Relaxed structures from a DFT study of an O vacancy near the interface of amorphous HfO2 on amorphous InGa3Zn2O8

They can include metastable forms and reference structures, such as a clean host or a free molecule. Learned potentials proposed many of the starting structures, and made any amorphous part.

A periodic cell (Ga30Hf40In10O159Zn20), relaxed in r2SCAN:
259
Lattice="11 0 0 0 11 0 0 0 25.96" pbc="T T T"
Ga 0.844 4.848 0.183
O 0.631 1.368 0.458
Ga 1.765 9.41 0.542
O 4.215 0.031 0.643
O 4.466 5.747 0.711
O 0.508 8.084 0.84
O 10.248 5.845 0.949
O 3.4 8.488 0.878
Zn 4.714 1.917 0.989
In 9.755 2.445 1.151
O 7.727 9.968 1.292
Zn 7.277 0.869 1.706
O 1.789 5.513 1.676
O 7.151 5.898 1.664
Zn 7.104 8.003 1.704
In 9.788 9.846 1.861
Zn 5.643 4.633 2.008
Ga 4.469 9.786 2.042
O 1.016 10.375 1.968
O 6.144 2.685 2.117
Ga 1.393 1.317 2.221
O 3.142 2.064 2.229
Ga 0.47 6.786 2.276
O 9.034 7.792 2.325
In 3.406 6.802 2.388
O 0.575 3.07 2.458
O 8.861 3.768 2.531
Ga 8.857 5.649 2.497
O 9.268 0.891 2.561
O 5.236 8.036 2.726
Zn 2.632 3.872 2.773
O 5.771 0.051 2.89
O 1.696 7.825 3.201
O 4.245 5.043 3.403
O 3.329 10.164 3.446
Zn 7.441 3.03 3.546
O 10.516 5.844 3.585
Zn 4.068 0.979 3.743
Ga 1.486 9.65 3.766
Ga 0.148 4.126 3.945
O 10.321 9.63 4.009
O 1.121 0.751 4.108
O 8.038 6.087 4.243
Ga 6.691 10.536 4.382
Ga 5.61 7.583 4.476
In 9.107 7.915 4.492
In 10.002 0.806 4.618
O 1.891 4.479 4.559
O 7.079 8.771 4.596
O 3.664 7.096 4.96
O 7.942 0.683 5.147
O 10.224 3.001 5.073
O 6.568 3.6 5.083
O 3.641 2.045 5.218
Ga 3.479 5.187 5.196
Ga 7.253 5.178 5.616
O 1.664 9.345 5.633
O 5.947 6.458 5.843
O 5.557 10.947 5.785
In 1.946 1.179 6.052
Zn 5.056 2.885 6.149
Ga 2.939 8.195 6.269
O 9.725 7.934 6.474
O 10.859 0.353 6.62
Zn 0.047 9.327 6.738
Ga 10.555 3.457 6.831
O 4.093 4.547 6.824
Ga 7.047 0.572 6.886
Ga 4.616 9.941 7.057
O 10.651 5.244 7.173
O 1.207 2.739 7.25
O 8.048 5.13 7.277
Zn 5.571 7.451 7.408
O 3.103 0.025 7.462
O 6.325 2.176 7.485
Ga 9.194 6.584 7.612
O 2.093 7.45 7.738
O 9.33 2.463 7.779
O 8.417 10.686 7.843
Ga 9.907 0.733 8.223
O 7.399 7.597 8.242
Zn 1.002 5.888 8.26
O 5.972 10.424 8.268
In 7.703 3.498 8.624
Ga 4.225 4.663 8.748
O 0.466 9.761 8.695
O 4.572 6.661 8.877
Ga 7.53 9.355 8.878
Ga 2.24 10.337 8.939
Zn 1.769 2.651 9.009
Zn 5.389 1.52 9.1
O 3.785 2.862 9.143
O 10.229 6.862 9.225
O 6.038 4.583 9.508
Ga 2.887 7.383 9.48
O 2.407 5.453 9.6
O 3.523 9.174 9.618
O 1.94 0.782 9.99
Ga 10.765 8.658 10.034
O 9.885 0.955 10.095
O 7.128 1.998 10.064
In 6.361 6.606 10.123
O 8.986 9.257 10.181
O 6.426 8.87 10.444
O 8.851 4.13 10.465
O 1.383 7.816 10.632
O 4.808 0.634 10.679
O 1.122 3.142 10.741
Ga 9.55 5.842 10.683
Ga 4.855 9.833 10.803
Ga 8.262 0.9 11.019
Zn 0.479 0.426 11.151
In 3.33 1.979 11.196
O 8.134 6.828 11.188
Ga 1.847 4.786 11.408
Zn 7.204 3.456 11.51
O 3.55 4.008 11.684
O 10.984 5.32 11.693
Ga 7.952 8.77 11.704
O 5.113 6.681 11.823
O 0.127 9.592 11.884
In 10.248 3.12 11.993
O 7.658 10.645 12.222
O 8.311 2.077 12.501
Ga 4.737 5.07 12.504
Ga 1.156 8.028 12.52
O 4.558 9.345 12.501
O 10.98 1.29 12.829
O 2.131 6.316 12.839
O 2.841 0.933 12.93
O 6.236 4.119 12.949
Zn 5.722 7.974 13.232
O 1.311 3.718 13.316
O 10.604 7.393 13.42
O 7.615 8.207 13.4
Zn 10.384 10.395 13.475
Zn 3.449 10.216 13.688
O 9.725 4.166 13.811
Hf 0.259 5.498 13.868
Hf 7.411 0.79 14.086
Hf 1.565 1.94 14.088
O 2.115 8.613 14.09
O 4.317 5.245 14.356
Zn 8.939 7.423 14.561
O 5.726 2.017 14.693
Hf 3.179 6.908 14.728
O 8.931 10.665 14.731
Hf 5.758 4.012 15.02
O 4.925 7.917 14.995
O 0.548 10.799 15.056
O 8.461 2.122 15.336
O 6.119 10.607 15.275
O 1.667 5.644 15.376
O 3.028 2.434 15.495
O 7.349 5.051 15.574
O 10.078 5.936 15.612
O 3.3 10.572 15.572
O 0.387 2.214 15.738
Hf 9.147 4.064 15.81
Hf 9.948 0.847 16.098
Hf 4.605 0.993 16.113
O 7.944 7.861 16.174
Hf 1.554 9.454 16.172
Hf 6.166 8.862 16.435
O 2.689 7.662 16.616
O 10.984 8.1 16.704
O 5.413 3.949 17.009
Hf 1.828 2.993 17.142
O 10.96 4.117 17.07
Hf 0.684 6.2 17.082
O 10.139 10.381 17.492
O 5.955 1.218 17.605
O 5.474 7.191 17.566
O 8.441 4.276 17.722
Hf 9.134 8.495 17.745
Hf 6.854 5.635 17.788
O 9.52 1.836 17.874
O 3.499 1.881 17.887
O 4.947 9.72 17.934
O 7.502 9.711 17.892
O 2.15 10.075 17.915
O 2.185 4.825 18.019
Hf 3.68 8.089 18.44
O 1.048 1.772 18.544
O 8.237 6.849 18.691
Hf 5.279 2.855 18.788
Hf 10.052 3.651 18.907
O 10.748 5.769 18.912
O 1.65 7.518 18.998
Hf 10.073 0.422 19.245
Hf 6.406 10.946 19.208
Hf 2.675 0.505 19.314
O 6.076 4.78 19.406
O 10.128 8.445 19.547
O 3.832 6.461 19.671
O 6.915 2.111 19.794
Hf 1.777 5.623 19.922
O 4.629 0.944 19.986
O 3.26 9.429 20.099
O 8.358 10.818 20.111
O 0.772 10.796 20.184
O 0.729 3.899 20.328
O 8.862 4.533 20.287
O 4.183 3.454 20.419
O 9.867 2.083 20.452
Hf 9.454 6.509 20.452
Hf 0.961 8.779 20.514
O 6.133 9.753 20.913
O 2.362 1.604 21.129
Hf 4.738 5.336 21.169
Hf 7.599 3.267 21.286
O 0.394 6.792 21.274
O 8.05 7.697 21.323
Hf 0.558 2.285 21.534
O 2.653 5.6 21.744
Hf 8.091 9.645 21.798
Hf 4.367 9.06 21.859
O 10.258 9.473 21.931
Hf 4.208 2.023 21.984
O 6.634 4.922 21.974
O 5.278 7.193 22.013
O 2.269 8.444 22.145
O 6.221 2.157 22.511
O 9.123 5.738 22.518
O 4.243 10.981 22.516
O 8.711 2.792 22.917
O 4.235 3.981 22.886
Hf 7.222 6.701 22.953
O 0.497 3.469 23.135
Hf 1.611 6.769 23.07
O 0.404 0.948 23.241
O 7.128 8.752 23.453
O 8.655 10.772 23.483
Hf 10.656 10.155 23.738
Hf 9.682 4.343 23.836
O 3.156 1.73 24.011
O 0.334 8.213 23.976
O 4.217 8.939 24.007
Hf 7.092 2.227 24.413
O 3.078 6.36 24.399
O 0.283 5.794 24.513
O 5.769 5.984 24.458
Hf 3.914 10.884 24.546
O 6.067 0.331 24.71
Hf 1.26 2.152 24.698
Hf 4.112 4.485 24.768
O 8.406 6.749 24.767
O 1.873 10.361 24.946
O 8.01 3.993 24.982
Hf 7.493 9.961 25.122
Hf 4.603 7.472 25.329
O 5.407 3.023 25.394
Hf 10.179 7.377 25.401
O 10.651 3.488 25.534
O 2.308 3.82 25.469
O 9.613 9.45 25.497
Zn 7.209 5.523 25.772
O 8.201 1.355 25.922
O 6.224 8.457 25.941

A periodic cell (Ga30Hf40In10O159Zn20, charge +1, net moment 1 μB), relaxed in r2SCAN:
259
Lattice="11 0 0 0 11 0 0 0 25.96" pbc="T T T"
Ga 0.854 4.851 0.166
O 0.63 1.378 0.462
Ga 1.763 9.427 0.523
O 4.202 0.048 0.642
O 4.477 5.754 0.704
O 10.264 5.853 0.944
O 0.516 8.094 0.853
O 3.401 8.505 0.862
Zn 4.698 1.933 0.963
In 9.76 2.443 1.131
O 7.721 9.969 1.289
Zn 7.261 0.864 1.679
O 1.804 5.515 1.664
O 7.158 5.902 1.651
Zn 7.099 7.998 1.685
In 9.779 9.854 1.844
Zn 5.646 4.644 1.986
Ga 4.454 9.8 2.036
O 1.017 10.388 1.96
O 6.119 2.699 2.098
Ga 1.399 1.336 2.214
O 3.148 2.082 2.239
Ga 0.506 6.795 2.274
In 3.425 6.809 2.329
O 9.027 7.795 2.312
O 0.591 3.086 2.463
O 8.881 3.777 2.498
Ga 8.888 5.657 2.451
O 9.243 0.908 2.566
O 5.223 8.049 2.734
Zn 2.634 3.894 2.768
O 5.771 0.053 2.885
O 1.741 7.819 3.222
O 4.255 5.09 3.418
Zn 7.456 3.011 3.469
O 3.321 10.183 3.453
O 10.553 5.861 3.576
Zn 4.079 0.998 3.738
Ga 1.477 9.666 3.735
Ga 0.161 4.141 3.943
O 10.311 9.634 3.989
O 1.106 0.765 4.104
O 8.106 6.052 4.207
Ga 6.688 10.501 4.36
Ga 5.601 7.581 4.474
In 9.12 7.901 4.471
In 9.982 0.812 4.604
O 1.911 4.486 4.578
O 7.07 8.74 4.632
O 10.222 3.017 5.069
O 6.632 3.501 5.065
O 3.707 7.124 5.076
O 7.94 0.599 5.177
O 3.655 2.054 5.23
Ga 3.509 5.175 5.205
Ga 7.342 5.085 5.524
O 1.565 9.351 5.614
O 5.983 6.336 5.721
O 5.513 10.917 5.743
In 1.915 1.246 6.02
Zn 5.09 2.881 6.145
Ga 2.72 8.125 6.218
O 9.712 7.917 6.463
O 10.83 0.384 6.625
Zn 10.942 9.377 6.735
Ga 10.536 3.461 6.83
O 4.146 4.557 6.839
Ga 7.037 0.503 6.888
Ga 4.544 10.045 7.05
O 8.013 5.118 7.245
O 10.635 5.242 7.2
O 1.201 2.774 7.25
O 3.012 0.013 7.43
O 6.319 2.111 7.49
Zn 5.829 6.901 7.46
Ga 9.2 6.566 7.618
O 9.315 2.468 7.783
O 2.061 7.415 7.753
O 8.405 10.66 7.881
Ga 9.879 0.739 8.236
O 5.971 10.281 8.192
Zn 0.962 5.857 8.344
O 7.492 7.508 8.282
In 7.696 3.495 8.628
O 0.429 9.74 8.688
Ga 4.179 4.644 8.778
O 4.587 6.662 8.881
Ga 7.535 9.284 8.878
Ga 2.191 10.315 8.939
Zn 1.733 2.628 9.014
Zn 5.379 1.591 9.123
O 3.755 2.845 9.14
O 10.244 6.843 9.248
O 6.02 4.595 9.461
Ga 2.896 7.379 9.476
O 3.53 9.173 9.54
O 2.423 5.445 9.614
O 1.908 0.765 9.979
Ga 10.76 8.641 10.05
O 9.861 0.952 10.101
O 7.107 2.018 10.084
In 6.337 6.573 10.232
O 8.977 9.227 10.193
O 6.417 8.832 10.433
O 8.835 4.13 10.463
O 4.774 0.607 10.615
O 1.41 7.828 10.63
O 1.122 3.127 10.744
Ga 9.542 5.834 10.705
Ga 4.848 9.811 10.77
Ga 8.24 0.899 11.024
Zn 0.454 0.409 11.154
In 3.303 1.949 11.198
O 8.13 6.812 11.232
Ga 1.848 4.756 11.45
Zn 7.225 3.46 11.549
O 3.562 3.982 11.67
O 10.982 5.301 11.694
Ga 7.947 8.772 11.721
O 5.054 6.671 11.866
O 0.117 9.571 11.882
In 10.248 3.109 12.008
O 7.619 10.642 12.211
O 8.311 2.067 12.507
Ga 4.705 5.046 12.546
Ga 1.157 8.009 12.523
O 4.537 9.337 12.467
O 10.971 1.274 12.824
O 2.128 6.292 12.84
O 2.829 0.909 12.925
O 6.238 4.139 12.957
Zn 5.706 7.992 13.244
O 1.309 3.7 13.306
O 10.596 7.376 13.409
O 7.6 8.21 13.412
Zn 10.39 10.379 13.483
Zn 3.444 10.195 13.686
O 9.719 4.158 13.814
Hf 0.252 5.487 13.877
Hf 7.4 0.781 14.097
Hf 1.554 1.915 14.097
O 2.108 8.598 14.085
O 4.308 5.224 14.388
Zn 8.926 7.398 14.566
O 5.716 2.014 14.695
Hf 3.174 6.899 14.741
O 8.933 10.662 14.724
Hf 5.774 4.007 15.037
O 4.914 7.917 14.999
O 0.564 10.823 15.05
O 8.442 2.116 15.34
O 6.113 10.6 15.267
O 1.661 5.632 15.38
O 3.008 2.409 15.494
O 7.363 5.048 15.58
O 10.076 5.927 15.613
O 3.299 10.554 15.566
O 0.353 2.243 15.722
Hf 9.158 4.048 15.825
Hf 9.943 0.851 16.095
Hf 4.596 0.982 16.117
O 7.94 7.849 16.181
Hf 1.546 9.457 16.178
Hf 6.168 8.86 16.44
O 2.68 7.661 16.616
O 10.979 8.098 16.696
O 5.414 3.961 17.014
Hf 1.823 2.999 17.141
O 10.964 4.124 17.083
Hf 0.687 6.203 17.089
O 10.157 10.382 17.481
O 5.955 1.225 17.597
O 5.475 7.196 17.567
O 8.445 4.279 17.73
Hf 9.137 8.498 17.743
Hf 6.863 5.643 17.79
O 9.519 1.84 17.866
O 3.5 1.885 17.883
O 4.947 9.73 17.924
O 7.508 9.721 17.879
O 2.151 10.075 17.914
O 2.191 4.827 18.019
Hf 3.681 8.094 18.438
O 1.048 1.771 18.533
O 8.242 6.856 18.695
Hf 5.281 2.861 18.785
Hf 10.055 3.655 18.916
O 10.752 5.774 18.917
O 1.652 7.521 18.995
Hf 10.079 0.425 19.236
Hf 6.413 10.957 19.2
Hf 2.68 0.509 19.31
O 6.087 4.784 19.41
O 10.132 8.453 19.543
O 3.836 6.469 19.668
O 6.918 2.115 19.788
Hf 1.783 5.627 19.923
O 4.634 0.952 19.98
O 3.264 9.436 20.093
O 8.364 10.822 20.102
O 0.776 10.804 20.183
O 0.736 3.901 20.326
O 8.871 4.54 20.297
O 9.873 2.084 20.445
O 4.183 3.463 20.411
Hf 9.46 6.518 20.454
Hf 0.964 8.786 20.509
O 6.136 9.759 20.9
O 2.368 1.605 21.122
Hf 4.745 5.345 21.162
Hf 7.596 3.276 21.278
O 0.398 6.799 21.276
O 8.053 7.706 21.322
Hf 0.565 2.283 21.527
O 2.66 5.611 21.744
Hf 4.373 9.068 21.848
Hf 8.091 9.653 21.789
O 10.259 9.476 21.928
Hf 4.214 2.03 21.971
O 6.639 4.932 21.975
O 5.28 7.201 22.012
O 2.271 8.455 22.14
O 6.224 2.163 22.509
O 9.129 5.754 22.528
O 4.254 10.99 22.51
O 8.714 2.795 22.906
O 4.24 3.987 22.873
Hf 7.226 6.712 22.949
O 0.511 3.469 23.13
Hf 1.614 6.781 23.063
O 0.404 0.954 23.235
O 7.112 8.766 23.443
O 8.656 10.774 23.481
Hf 10.656 10.162 23.731
Hf 9.696 4.34 23.82
O 3.164 1.74 24.002
O 0.345 8.227 23.986
O 4.209 8.951 23.997
Hf 7.099 2.237 24.403
O 3.076 6.361 24.4
O 0.285 5.803 24.508
O 5.771 5.99 24.451
Hf 3.923 10.897 24.535
O 6.07 0.34 24.716
Hf 1.268 2.15 24.691
Hf 4.114 4.489 24.749
O 8.4 6.79 24.776
O 1.873 10.39 24.939
O 8.023 4.002 24.972
Hf 7.494 9.961 25.111
Hf 4.607 7.483 25.299
O 5.413 3.035 25.382
Hf 10.184 7.386 25.4
O 10.661 3.492 25.523
O 2.317 3.818 25.467
O 9.62 9.465 25.503
Zn 7.216 5.531 25.756
O 8.204 1.363 25.919
O 6.215 8.469 25.938

A periodic cell (Ga30Hf40In10O159Zn20, charge +2), relaxed in r2SCAN:
259
Lattice="11 0 0 0 11 0 0 0 25.96" pbc="T T T"
Ga 0.862 4.858 0.096
O 0.596 1.309 0.384
Ga 1.818 9.393 0.496
O 4.215 0.034 0.657
O 4.495 5.762 0.712
O 0.63 8.018 0.792
O 10.284 5.801 0.923
O 3.462 8.492 0.921
Zn 4.725 1.915 0.961
In 9.738 2.453 1.07
O 7.695 10.019 1.258
O 1.805 5.501 1.619
O 7.14 5.873 1.638
Zn 7.154 8.053 1.622
Zn 7.23 0.904 1.651
In 9.755 9.913 1.774
O 1.044 10.356 1.917
Zn 5.608 4.611 1.987
Ga 1.369 1.272 2.135
O 6.182 2.692 2.107
O 9.117 7.761 2.122
Ga 4.477 9.78 2.077
Ga 0.532 6.766 2.223
O 3.128 2.032 2.262
O 0.514 3.003 2.328
Ga 8.872 5.729 2.349
In 3.493 6.804 2.372
O 9.202 0.95 2.556
O 9.02 3.849 2.626
Zn 2.481 3.864 2.556
O 5.298 8.024 2.835
O 5.731 0.086 2.901
O 4.089 4.979 3.334
O 1.75 7.747 3.257
Zn 7.51 3.06 3.506
O 3.285 10.149 3.466
O 10.495 5.911 3.591
Zn 4.017 0.972 3.687
Ga 1.451 9.632 3.701
Ga 10.893 4.021 3.774
O 10.365 9.662 3.847
O 1.076 0.77 4.085
O 7.899 6.273 4.176
O 7.564 8.908 4.174
Ga 6.339 7.551 4.304
Ga 6.79 10.536 4.281
In 9.424 7.846 4.376
O 1.702 4.081 4.457
In 9.91 0.799 4.588
O 6.514 3.767 4.909
Ga 3.209 4.909 5.026
O 10.124 2.971 5.084
O 7.858 0.754 5.18
O 3.32 6.737 5.427
O 3.927 1.471 5.571
Ga 7.206 5.269 5.619
O 1.324 9.191 5.554
O 5.763 10.242 5.759
O 6.019 6.698 5.857
In 1.745 1.303 5.978
Zn 5.201 2.962 6.126
Ga 2.056 7.719 6.143
O 9.788 7.864 6.424
O 10.696 0.388 6.621
O 4.061 4.421 6.561
Ga 4.372 10.939 6.696
Ga 10.526 3.511 6.809
Zn 10.827 9.434 6.822
Ga 6.976 0.485 6.921
Zn 4.566 6.289 6.999
O 1.207 2.813 7.236
O 8.1 5.07 7.196
O 10.707 5.279 7.203
O 2.653 10.797 7.214
O 6.48 2.249 7.372
Ga 9.224 6.562 7.638
O 9.404 2.515 7.863
O 1.939 7.394 7.907
O 8.303 10.635 7.939
O 5.519 10.937 8.126
Ga 9.816 0.764 8.275
O 7.647 7.462 8.322
In 7.726 3.508 8.62
Zn 0.902 5.79 8.553
O 0.373 9.722 8.721
O 4.486 6.445 8.909
Ga 7.776 9.167 8.935
Ga 2.179 10.209 8.89
Zn 1.749 2.59 8.999
Zn 5.407 1.593 9.154
O 3.779 2.807 9.151
O 10.268 6.817 9.316
O 3.545 9.138 9.535
Ga 4.178 4.559 9.581
Ga 2.896 7.354 9.575
O 6.11 4.543 9.747
O 2.34 5.439 9.808
O 1.942 0.7 9.907
O 7.15 1.986 10.017
In 6.392 6.679 9.968
O 9.849 0.927 10.129
Ga 10.812 8.613 10.115
O 6.448 8.956 10.285
O 9.063 9.217 10.301
O 8.864 4.128 10.463
O 1.434 7.847 10.705
Ga 4.848 9.88 10.723
O 4.858 0.685 10.812
O 1.263 3.047 10.794
Ga 9.511 5.847 10.773
Ga 8.208 0.887 11.041
Zn 0.489 0.417 11.136
In 3.263 1.906 11.221
O 8.078 6.833 11.224
Zn 7.157 3.494 11.46
O 3.743 4.091 11.499
Ga 1.851 4.719 11.583
O 10.957 5.224 11.727
O 5.117 6.72 11.7
Ga 7.937 8.756 11.762
O 0.171 9.606 11.936
In 10.179 3.103 12.002
O 7.623 10.619 12.229
O 4.506 9.312 12.4
O 8.245 2.081 12.494
Ga 4.851 5.152 12.528
Ga 1.157 8.033 12.583
O 10.965 1.317 12.797
O 2.127 6.302 12.878
O 2.795 0.888 12.95
O 6.311 4.172 12.982
Zn 5.676 7.992 13.185
O 1.433 3.734 13.3
O 10.573 7.347 13.388
O 7.567 8.194 13.442
Zn 10.38 10.429 13.478
Zn 3.489 10.183 13.68
O 9.778 4.109 13.853
Hf 0.256 5.484 13.907
Hf 7.382 0.802 14.096
Hf 1.539 1.921 14.107
O 2.106 8.597 14.129
O 4.332 5.242 14.334
Zn 8.905 7.366 14.576
O 5.696 2.031 14.693
O 8.929 10.682 14.718
Hf 3.175 6.893 14.761
Hf 5.793 4.019 15.031
O 4.915 7.921 14.963
O 0.575 10.867 15.048
O 8.417 2.124 15.347
O 6.1 10.611 15.253
O 1.671 5.613 15.408
O 2.986 2.399 15.502
O 7.386 5.05 15.59
O 10.08 5.927 15.621
O 3.307 10.548 15.556
O 0.317 2.29 15.708
Hf 9.176 4.033 15.854
Hf 9.934 0.865 16.09
Hf 4.586 0.989 16.114
O 7.934 7.837 16.191
Hf 1.544 9.475 16.17
Hf 6.167 8.866 16.419
O 2.676 7.664 16.627
O 10.98 8.108 16.686
O 5.411 3.991 17.007
Hf 1.819 3.018 17.146
O 10.972 4.142 17.108
Hf 0.698 6.223 17.106
O 10.17 10.394 17.469
O 5.954 1.243 17.585
O 5.471 7.21 17.551
O 8.449 4.291 17.749
Hf 9.138 8.511 17.736
Hf 6.872 5.662 17.78
O 7.513 9.741 17.85
O 3.501 1.904 17.885
O 9.52 1.858 17.859
O 4.954 9.744 17.912
O 2.164 10.078 17.91
O 2.203 4.837 18.032
Hf 3.685 8.108 18.433
O 1.047 1.776 18.528
O 8.248 6.872 18.698
Hf 5.284 2.88 18.771
Hf 10.058 3.668 18.927
O 10.759 5.788 18.928
O 1.654 7.529 18.995
Hf 10.087 0.437 19.222
Hf 6.415 10.968 19.179
Hf 2.69 0.515 19.3
O 6.099 4.797 19.408
O 10.138 8.469 19.536
O 3.843 6.486 19.669
O 6.92 2.128 19.776
Hf 1.791 5.638 19.928
O 4.643 0.959 19.975
O 3.27 9.444 20.093
O 8.367 10.831 20.083
O 0.782 10.821 20.177
O 0.749 3.907 20.324
O 8.883 4.556 20.315
O 9.875 2.091 20.439
O 4.194 3.474 20.407
Hf 9.466 6.537 20.451
Hf 0.969 8.803 20.503
O 6.141 9.768 20.883
O 2.384 1.606 21.111
Hf 4.752 5.357 21.152
Hf 7.588 3.293 21.26
O 0.404 6.815 21.279
O 8.054 7.722 21.314
Hf 0.578 2.278 21.5
O 2.669 5.63 21.751
Hf 4.385 9.078 21.839
Hf 8.097 9.668 21.767
O 10.264 9.491 21.914
Hf 4.223 2.03 21.956
O 6.64 4.945 21.979
O 5.287 7.212 22.007
O 2.27 8.481 22.149
O 6.228 2.173 22.506
O 9.124 5.78 22.535
O 4.275 10.993 22.512
O 8.701 2.806 22.898
O 4.24 3.985 22.872
Hf 7.226 6.732 22.937
O 0.516 3.463 23.107
Hf 1.616 6.805 23.056
O 0.432 0.94 23.206
O 7.102 8.79 23.421
O 8.671 10.774 23.48
Hf 10.667 10.164 23.718
Hf 9.702 4.343 23.789
O 3.174 1.738 24.003
O 0.309 8.225 23.977
O 4.224 8.949 24.001
Hf 7.1 2.267 24.387
O 5.759 5.99 24.437
O 3.063 6.362 24.422
O 0.274 5.811 24.486
Hf 3.939 10.899 24.531
O 6.083 0.364 24.719
Hf 1.268 2.144 24.654
Hf 4.112 4.493 24.736
O 8.385 6.822 24.786
O 1.916 10.351 24.919
O 8.048 4.014 24.987
Hf 7.492 9.974 25.076
Hf 4.611 7.479 25.299
O 5.418 3.053 25.406
Hf 10.175 7.397 25.419
O 10.673 3.481 25.483
O 2.329 3.796 25.481
O 9.641 9.485 25.527
Zn 7.195 5.541 25.727
O 8.213 1.394 25.905
O 6.231 8.463 25.916
